Relaxed structures: amorphous Al57Bi37Ta6 oxide

A learned potential made each cell by melting and quenching, and DFT then relaxed it at 0 K.

A cell of the glass, with its volume free (Al23Bi15O62Ta2), relaxed in r2SCAN+rVV10:
102
Lattice="11.1839 0 0 0 11.1839 0 0 0 11.1839" pbc="T T T"
O 8.335 0.217 0.142
O 6.172 6.932 0.273
O 8.916 4.257 0.447
O 9.967 8.077 0.423
Al 1.442 10.438 0.507
Al 0.43 7.527 0.702
O 3.587 6.476 0.777
O 1.844 8.692 0.766
O 5.581 4.211 1.199
Al 3.546 8.154 1.174
O 1.478 2.336 1.332
Bi 1.325 4.653 1.315
O 4.343 0.156 1.441
O 9.982 0.999 1.67
O 6.84 10.131 1.853
Al 8.346 0.061 1.968
Bi 3.614 2.301 2.004
Al 9.115 4.687 2.103
O 0.724 6.678 2.216
O 1.253 10.859 2.167
Bi 7.815 8.153 2.317
Al 5.252 10.313 2.552
O 10.759 4.381 2.73
O 4.426 8.693 2.72
O 2.869 4.425 2.791
Al 6.034 4.477 2.844
O 9.15 6.35 2.85
O 9.189 9.838 2.818
Bi 0.444 1.41 3.011
O 7.613 1.213 3.122
O 7.743 4.163 3.054
O 5.32 3.047 3.588
O 5.861 6.041 3.649
Al 10.81 6.174 3.623
O 2.708 1.693 3.797
O 5.28 0.109 3.979
Bi 1.964 8.715 4.238
Al 2.697 5.292 4.305
O 3.368 6.898 4.257
Al 5.06 7.553 4.256
O 10.842 7.988 4.273
Al 10.148 9.636 4.262
Ta 6.344 1.602 4.424
O 6.695 8.6 4.358
O 1.021 5.621 4.696
O 0.281 10.667 4.792
Bi 7.742 5.195 5.095
Al 3.094 2.296 5.384
O 9.861 5.686 5.365
O 7.441 3.007 5.519
O 2.813 4.053 5.622
O 9.091 9.562 5.614
Al 7.383 9.757 5.59
O 2.778 10.111 5.813
O 7.098 0.344 5.871
O 4.734 1.927 5.873
O 4.88 7.813 6.089
O 1.419 7.94 6.212
Al 1.321 11.055 6.16
Bi 0.54 4.271 6.348
O 1.812 1.556 6.412
Bi 10.451 7.542 6.522
Bi 8.401 1.941 7.171
O 7.096 6.229 7.218
Al 6.103 7.66 7.332
O 7.083 9.162 7.271
Bi 5.028 0.606 7.523
Bi 3.106 8.434 7.548
O 0.121 5.88 7.764
O 0.637 10.818 7.779
O 6.452 2.119 8.06
Bi 3.798 4.288 8.219
O 1.644 3.776 8.279
O 2.83 6.356 8.314
O 8.481 3.887 8.424
O 3.707 1.932 8.566
O 8.131 0.319 8.735
Al 7.501 5.362 8.698
Al 8.026 9.79 8.652
O 5.252 7.824 8.827
O 9.644 9.033 8.843
Bi 1.611 1.609 8.858
O 1.091 8.339 8.944
Al 1.227 6.564 9.011
Al 0.081 9.75 9.045
O 6 4.997 9.519
O 8.733 6.306 9.528
O 5.528 0.116 9.899
O 10.228 2.049 9.946
Bi 10.086 4.256 9.919
O 7.503 8.854 10.072
Bi 7.034 1.566 10.216
Al 9.033 7.882 10.172
O 3.564 4.339 10.342
Al 5.873 8.269 10.377
O 2.594 11.104 10.515
O 0.677 6.288 10.635
O 11.183 10.65 10.61
Al 4.246 10.823 10.964
Al 10.019 0.771 11.107
Ta 4.977 5.408 11.125
O 4.512 9.082 11.17

A cell of the glass, with its volume free (Al21Bi14O60Ta3), relaxed in r2SCAN+rVV10:
98
Lattice="11.2284 0 0 0 11.2284 0 0 0 11.2284" pbc="T T T"
O 1.257 1.629 0.154
Al 6.856 1.18 0.391
Ta 7.982 9.105 0.479
O 0.576 4.512 0.681
O 7.711 6.854 0.68
O 1.082 7.593 0.696
O 9.859 9.068 0.673
O 6.02 4.708 1.039
O 6.159 8.691 1.114
Bi 4.042 10.189 1.052
O 8.156 1.999 1.171
O 9.128 4.244 1.184
Ta 5.376 6.747 1.16
O 3.818 8.012 1.175
O 5.404 1.104 1.383
Bi 4.253 3.496 1.562
O 3.764 5.643 1.569
Al 8.594 5.802 1.721
O 10.287 6.386 1.776
Bi 11.142 8.438 2.192
Al 11.016 4.675 2.256
O 2.378 10.431 2.427
O 8.069 9.304 2.592
O 10.266 0.001 2.825
O 5.18 10.178 2.92
Al 6.363 8.837 3.04
Bi 8.295 2.943 3.095
O 5.719 7.145 3.124
Al 5.623 0.808 3.193
O 10.588 3.207 3.154
O 7.982 5.362 3.254
O 0.916 5.55 3.341
Al 8.718 10.747 3.442
O 7.356 0.591 3.503
Bi 0.57 1.225 3.497
O 5.703 2.681 3.451
Bi 2.979 6.392 3.51
O 3.466 4.345 3.916
O 4.238 0.648 4.44
Bi 3.044 10.007 4.451
O 6.57 8.847 4.849
Al 8.533 5.636 4.872
Al 0.336 5.879 4.996
O 9.977 6.558 4.965
O 1.157 10.872 4.998
Bi 5.13 3.907 5.109
O 8.94 10.328 5.157
O 10.601 1.563 5.426
O 8.766 3.958 5.418
O 4.266 6.601 5.513
Al 5.892 7.306 5.534
O 1.613 6.918 5.592
O 7.085 6.039 5.791
O 0.381 4.357 5.856
Al 7.382 9.994 5.929
Al 10.272 3.245 5.955
Al 4.747 0.69 6.143
O 6.443 0.22 6.367
O 4.537 2.377 6.546
Bi 10.585 10.905 6.498
Al 2.949 6.715 6.726
O 3.906 10.52 6.771
O 5.69 8.053 7.118
O 2.623 5.213 7.574
O 7.86 9.55 7.57
O 10.088 3.3 7.706
Bi 7.47 4.668 7.702
Al 4.432 9.164 7.752
O 3.076 8.046 7.889
O 9.07 0.768 7.985
Bi 0.475 5.129 8.142
O 7.667 6.632 8.43
O 5.504 4.546 8.485
Al 6.889 8.307 8.453
Bi 7.058 0.19 8.59
O 0.366 0.797 8.63
Bi 3.552 3.355 8.554
Al 10.174 1.916 8.733
O 5.551 9.495 9.092
O 3.331 1.053 9.32
O 1.192 3.453 9.292
Ta 1.724 0.498 9.929
O 1.396 6.184 9.896
O 7.933 8.358 9.976
O 7.652 4.714 10.142
Al 8.307 6.491 10.119
O 7.092 2.193 10.185
O 10 6.164 10.196
O 10.014 2.647 10.344
Al 5.779 4.728 10.313
Bi 2.754 7.737 10.277
O 1.958 9.953 10.406
O 5.342 6.509 10.489
O 4.309 3.724 10.594
Al 0.451 3.122 10.855
Al 8.435 3.229 11.048
O 7.475 10.819 11.143
Al 0.169 6.206 11.219

A cell of the glass, with its volume free (Al23Bi15O62Ta2), relaxed in r2SCAN+rVV10:
102
Lattice="11.1951 0 0 0 11.1951 0 0 0 11.1951" pbc="T T T"
O 10.121 4.198 0.075
Al 6.408 8.973 0.238
O 4.572 5.076 0.332
Al 1.247 8.128 0.571
O 10.914 9.224 0.629
O 11.178 0.949 0.664
O 3.071 7.582 0.771
O 2.132 9.964 0.792
Bi 5.032 0.6 0.881
O 0.458 6.455 0.869
Bi 8.855 6.701 1.042
O 4.966 9.646 1.026
Bi 8.534 0.348 1.07
O 8.416 2.557 1.194
Bi 0.531 3.004 1.166
O 7.561 8.406 1.408
Al 0.59 10.593 1.36
Al 3.415 9.1 1.583
O 6.697 0.808 2.133
Bi 5.599 4.661 2.376
O 7.968 5.079 2.582
Al 0.303 6.711 2.604
O 1.33 8.104 2.61
O 3.968 0.743 2.674
Al 8.572 3.413 2.711
O 9.851 7.198 2.93
O 10.274 3.159 3.019
O 0.575 10.785 3.066
O 8.838 0.286 3.309
O 5.46 6.511 3.331
O 3.563 9.273 3.318
O 1.568 2.763 3.704
O 0.571 5.45 3.757
Al 4.267 10.782 3.948
O 7.497 2.778 3.953
O 6.017 10.372 4.002
O 4.112 4.494 4.096
Bi 6.825 8.399 4.096
Al 2.18 8.514 4.073
Ta 7.055 0.942 4.242
Al 0.242 3.795 4.234
Bi 10.645 0.502 4.457
Al 2.89 3.373 4.649
O 2.7 6.924 4.694
Bi 9.323 6.07 4.817
Al 4.376 6.331 4.82
O 5.432 1.41 5.171
O 5.185 7.934 5.365
O 1.464 9.311 5.441
O 10.17 4.084 5.49
O 10.1 9.904 5.549
O 3.575 10.806 5.546
Al 1.418 6.116 5.616
O 11.132 7.078 5.581
O 1.659 4.35 5.749
O 8.03 0.471 5.767
O 3.084 2.385 6.092
O 7.471 8.979 6.137
Al 11.15 8.696 6.346
O 4.546 5.68 6.492
Al 8.679 10.164 6.568
O 8.016 5.832 6.693
Bi 6.498 4.25 6.763
Al 2.427 10.064 6.804
Ta 4.39 0.948 6.85
Al 1.914 3.223 7.162
Al 9.9 3.681 7.202
O 1.925 6.508 7.332
O 8.277 2.998 7.435
Bi 5.682 8.579 7.428
O 9.798 8.137 7.485
O 5.61 10.82 7.481
O 0.227 2.714 7.552
O 3.438 8.872 7.642
O 2.767 0.413 7.754
O 0.956 9.266 7.783
O 5.288 2.355 7.873
Al 3.452 5.642 7.858
Al 8.981 6.655 8.125
O 9.104 10.819 8.136
O 10.024 5.124 8.194
O 2.923 4.045 8.323
Al 2.214 7.911 8.478
Bi 7.566 1.174 8.609
O 5.688 4.98 8.804
O 7.465 7.221 8.816
O 3.484 6.706 9.282
Bi 0.081 1.334 9.394
Bi 10.481 9.071 9.454
O 9.271 2.054 9.826
Al 6.652 6.123 9.846
Bi 4.759 3.33 9.85
O 9.844 6.996 9.851
O 1.22 7.973 9.949
Bi 0.204 5.447 9.961
O 1.153 2.889 10.238
O 6.78 2.626 10.296
O 5.727 7.422 10.746
Al 8.409 3.427 10.824
O 7.642 5.076 10.818
O 6.924 10.577 10.818
Al 4.105 6.679 10.929

A cell of the glass, with its volume free (Al22Bi14O59Ta2), relaxed in r2SCAN+rVV10:
97
Lattice="11.084 0 0 0 11.084 0 0 0 11.084" pbc="T T T"
O 11.061 6.003 0.34
O 4.524 4.606 0.442
Al 0.811 7.59 0.515
O 1.9 10.813 0.697
Bi 5.816 8.764 0.827
Al 0.037 10.72 1.048
Bi 8.708 4.724 1.117
Al 0.787 2.599 1.2
O 11.074 8.936 1.414
O 6.542 10.708 1.381
O 2.245 7.202 1.45
O 9.15 0.122 1.765
O 8.031 2.655 1.827
O 2.292 3.108 1.808
O 10.431 3.453 1.85
O 0.226 1.145 1.994
O 4.186 9.325 2.096
Al 4.821 5.027 2.169
Al 2.902 10.536 2.208
O 6.737 4.911 2.324
O 7.363 8.265 2.309
Al 9.637 1.873 2.368
O 5.274 6.806 2.36
O 5.028 3.276 2.808
Bi 1.13 5.304 2.777
O 3.726 0.842 2.86
Al 3.424 2.552 2.946
O 8.923 5.994 2.9
Al 7.059 6.621 3.014
Al 6.817 3.16 3.089
O 3.309 5.308 3.138
Al 0.341 8.782 3.203
Bi 7.824 10.272 3.152
Bi 3.299 7.621 3.294
O 1.833 9.703 3.307
O 0.782 7.189 3.784
O 10.054 9.592 3.921
O 6.802 1.512 3.969
O 9.616 1.761 4.101
O 7.771 3.706 4.554
O 0.095 4.324 4.572
O 3.059 2.566 4.681
O 7.143 6.657 4.803
Bi 9.196 5.299 4.94
Bi 4.847 1.141 5.097
Al 8.168 2.012 5.213
Bi 0.202 2.274 5.421
Al 9.99 10.003 5.624
O 8.671 0.09 5.77
O 2.958 5.35 5.895
Al 3.375 3.665 6.005
Bi 7.119 8.395 6.044
O 0.27 11.013 6.178
O 9.219 8.492 6.285
O 9.454 2.833 6.426
O 4.954 3.019 6.376
O 6.935 1.6 6.6
O 3.331 0.028 6.818
O 1.341 8.797 7.093
Al 1.702 10.505 7.066
Al 7.998 0.423 7.337
O 2.268 3.472 7.382
O 0.392 6.392 7.534
Ta 2.126 5.595 7.582
Al 6.09 2.757 7.779
O 7.026 7.624 8.015
O 7.292 10.096 7.974
Al 9.434 2.838 8.238
Bi 4.914 10.411 8.237
O 0.122 2.071 8.312
O 7.655 3.413 8.323
O 3.424 6.614 8.319
Bi 8.255 5.641 8.375
Ta 0.09 8.151 8.362
O 10.007 9.769 8.429
O 9 1.105 8.585
O 5.573 1.319 8.816
Al 8.309 8.836 8.838
O 1.352 10.876 8.816
Al 10.678 0.363 8.901
Al 1.572 2.881 9.013
O 5.037 3.861 8.986
O 9.447 7.417 9.05
O 9.884 4.338 9.213
O 1.677 4.728 9.312
O 2.806 1.824 9.828
Bi 5.059 5.868 9.894
O 1.032 8.138 9.94
O 4.033 10.369 10.121
Al 2.469 0.059 10.157
Al 0.182 4.744 10.243
O 7.226 5.679 10.21
O 7.864 9.378 10.469
O 10.373 0.19 10.639
Bi 4.71 2.482 10.616
O 0.612 3.058 10.643
Bi 8.049 0.335 10.929

A cell of the glass, with its volume free (Al23Bi14O63Ta3), relaxed in r2SCAN+rVV10:
103
Lattice="11.2142 0 0 0 11.2142 0 0 0 11.2142" pbc="T T T"
O 3.106 2.098 0.129
O 6.049 8.378 0.249
O 1.773 8.841 0.201
O 7.682 5.615 0.384
O 7.651 0.018 0.521
O 7.889 2.839 0.762
Al 0.589 10.018 0.772
O 3.628 6.725 0.896
Bi 10.46 2.815 1.004
O 10.39 6.204 0.998
O 1.303 0.352 1.219
O 1.005 3.873 1.392
Al 7.21 1.416 1.458
Bi 1.173 6.97 1.453
Ta 4.912 7.781 1.625
Bi 8.971 9.162 1.571
Al 8.854 5.871 1.777
O 11.109 8.908 1.998
O 5.623 1.983 2.091
O 3.545 4.174 2.06
Bi 5.661 4.183 2.16
Bi 3.284 1.002 2.531
O 4.161 9.271 2.519
O 8.363 7.326 2.61
O 5.822 6.71 2.834
Al 1.97 3.949 2.881
O 8.93 4.592 2.973
O 7.775 1.353 3.145
O 9.138 10.237 3.336
O 2.192 2.411 3.72
O 1.31 5.321 3.694
O 5.034 0.397 3.983
Al 7.267 7.378 4.017
Al 6.225 1.705 4.074
Bi 1.557 8.813 4.098
O 2.637 10.808 4.226
O 6.287 8.866 4.262
O 5.657 3.416 4.365
Ta 4.677 9.762 4.498
Ta 8.833 0.406 4.574
Al 8.685 4.712 4.7
O 10.269 1.478 4.766
O 7.237 5.816 4.904
O 0.145 7.483 5.141
O 3.461 8.411 5.142
Al 0.494 5.754 5.153
O 8.621 7.856 5.173
O 0.212 9.99 5.272
O 7.186 1.042 5.517
Bi 1.286 0.745 5.68
Al 6.171 4.588 5.731
O 10.135 5.065 5.655
Al 10.101 8.801 5.671
O 7.811 3.691 5.867
O 4.728 5.649 6.064
O 8.939 10.336 6.061
O 5.071 10.245 6.341
Bi 3.41 3.722 6.37
O 1.474 5.073 6.423
O 3.409 1.539 6.645
Al 8.328 7.274 6.815
O 2.375 10.445 7.156
Al 3.953 0.036 7.309
O 5.599 3.648 7.347
O 9.802 8.19 7.328
Al 9.883 4.824 7.449
Bi 4.34 7.405 7.366
Bi 7.197 10.286 7.428
O 6.933 8.166 7.496
Bi 7.641 2.443 7.606
O 8.446 5.8 7.699
O 9.816 3.092 7.784
O 0.161 0.632 7.955
Al 1.611 5.411 8.125
O 2.356 6.971 8.281
O 2.92 4.219 8.48
Al 1.245 10.579 8.464
O 11.125 5.341 8.627
O 4.988 0.023 8.753
Al 10.511 1.859 8.861
O 5.449 6.166 8.911
Al 5.574 4.412 9.012
Al 10.041 8.659 8.981
O 0.565 9.055 9.032
O 7.282 3.911 9.249
O 8.604 9.735 9.28
O 3.593 8.75 9.444
O 8.982 1.305 9.499
Al 1.954 8.002 9.754
O 2.185 11.21 9.822
Bi 7.203 7.172 9.885
O 9.619 7.302 9.986
O 0.306 2.145 10.331
Al 10.63 5.884 10.363
Al 8.828 11.08 10.429
O 1.138 6.498 10.536
Bi 4.156 10.435 10.485
O 5.12 4.048 10.695
O 9.816 4.233 10.695
Al 8.037 4.058 10.79
Al 1.681 1.239 10.936
Bi 3.045 4.196 11.009
O 10.324 10.507 11.176

A cell of the glass, with its volume free (Al23Bi15O62Ta2), relaxed in r2SCAN+rVV10:
102
Lattice="11.1085 0 0 0 11.1085 0 0 0 11.1085" pbc="T T T"
O 2.408 2.363 0.072
O 4.235 4.241 0.263
O 8.323 1.761 0.418
O 10.68 0.317 0.514
Bi 10.749 9.156 0.457
O 8.827 8.204 0.595
O 6.496 10.767 0.559
Al 4.133 2.468 0.741
O 10.701 3.304 0.787
Bi 7.63 6.454 1.101
O 3.409 6.908 1.193
Ta 5.339 9.441 1.163
O 5.955 2.411 1.289
O 3.544 10.111 1.299
Al 9.183 2.785 1.524
Al 4.025 5.343 1.606
Bi 0.818 1.688 1.712
O 6.301 7.958 2.028
O 8.14 3.95 2.368
O 3.541 2.177 2.458
O 5.546 5.035 2.485
Al 6.393 3.5 2.605
O 2.701 4.812 2.663
O 9.807 1.755 2.791
O 10.532 5.605 2.78
Bi 1.355 6.608 2.864
O 10.761 8.747 2.866
O 5.504 10.325 3.064
Bi 7.228 0.525 3.197
Bi 3.429 10.94 3.42
O 7.967 6.384 3.539
Al 2.795 3.323 3.616
Al 9.105 4.986 3.575
Bi 8.454 8.531 3.582
O 0.807 0.146 3.868
O 1.136 2.891 3.924
O 2.383 8.961 3.914
O 6.296 2.369 4.011
Al 0.667 9.547 4.039
Bi 5.702 6.618 4.305
Bi 10.663 1.749 4.831
O 9.376 3.966 4.931
O 2.078 6.527 4.907
O 3.807 3.4 5.032
O 6.683 8.398 5.031
O 7.982 10.792 4.966
Al 5.053 2.21 5.294
O 4.661 0.522 5.35
O 6.47 5.007 5.387
Al 2.312 8.217 5.633
O 9.082 8.287 5.609
O 0.582 8.732 5.614
Al 7.642 9.463 6.169
O 3.656 9.156 6.336
Al 9.899 4.428 6.514
O 4.109 5.797 6.53
O 10.753 5.959 6.477
Al 10.486 7.699 6.454
Al 5.38 4.544 6.649
Bi 1.954 5.261 6.691
Al 4.678 10.551 6.732
O 5.541 2.732 6.925
O 11.038 3.147 6.895
O 10.788 0.362 7.128
O 6.202 9.838 7.265
O 2.138 7.346 7.372
O 8.682 9.909 7.565
O 8.577 4.251 7.701
Bi 8.023 1.943 7.909
Bi 4.514 7.568 7.904
Al 0.113 1.798 8.001
O 4.23 0.537 8.076
O 10.786 8.268 8.078
O 5.912 5.098 8.236
Al 10.418 10.064 8.162
O 7.909 7.153 8.355
O 1.703 1.753 8.702
Al 4.952 2.132 8.661
Al 1.374 8.314 8.786
O 3.856 3.539 8.906
Ta 7.737 5.476 8.967
O 0.961 10.073 9.035
O 9.851 1.876 9.166
O 3.138 8.821 9.201
Bi 7.493 9.419 9.271
O 6.601 2.722 9.356
O 1.112 4.451 9.375
O 7.586 0.5 9.545
O 3.8 6.272 9.537
Al 2.253 3.155 9.612
Bi 2.776 11.088 9.714
Al 4.86 4.878 9.779
O 9.588 10.109 9.86
O 9.136 5.337 10.306
O 4.782 1.466 10.437
O 1.382 7.505 10.406
Al 9.346 0.733 10.455
O 6.452 5.596 10.487
Al 3.279 7.574 10.654
O 5.009 8.427 10.738
Al 6.601 1.45 10.912
Bi 0.069 5.277 10.98
